Relaxed surfaces of TiNF (R-3m)

Miller indices refer to the conventional cell with roughly a = 3.2 Å, c = 21.9 Å. A slab's termination, or an adsorbate's site, needn't be the most stable one. Unless it was free, the lattice is the bulk crystal's, which may come from another functional.

A (0001) slab (4 F, 4 N and 4 Ti atoms), relaxed in r2SCAN+rVV10:
12
Lattice="3.3266 0 0 -1.6633 2.8809 0 0 0 26.0021" pbc="T T F"
F 0 0 7.352
Ti 1.663 0.96 8.551
N 0 1.921 8.978
N 1.663 0.96 10.546
Ti 0 1.921 10.975
F 0 0 12.143
F 0 1.921 13.859
Ti 0 0 15.027
N 1.663 0.96 15.456
N 0 0 17.024
Ti 1.663 0.96 17.451
F 0 1.921 18.65

A (0001) slab (6 F, 6 N and 6 Ti atoms), relaxed in r2SCAN+rVV10 with the first 8 atoms held:
18
Lattice="3.3266 0 0 -1.6633 2.8809 0 0 0 32.5414" pbc="T T F"
F 0 0 12.113
F 0 1.921 13.889
Ti 0 0 15.062
N 1.663 0.96 15.487
N 0 0 17.054
Ti 1.663 0.96 17.48
F 0 1.921 18.652
F 1.663 0.96 20.428
F 0 0 7.32
Ti 1.663 0.96 8.519
N 0 1.921 8.946
N 1.663 0.96 10.514
Ti 0 1.921 10.943
Ti 0 1.921 21.599
N 0 0 22.027
N 0 1.921 23.595
Ti 0 0 24.022
F 1.663 0.96 25.221
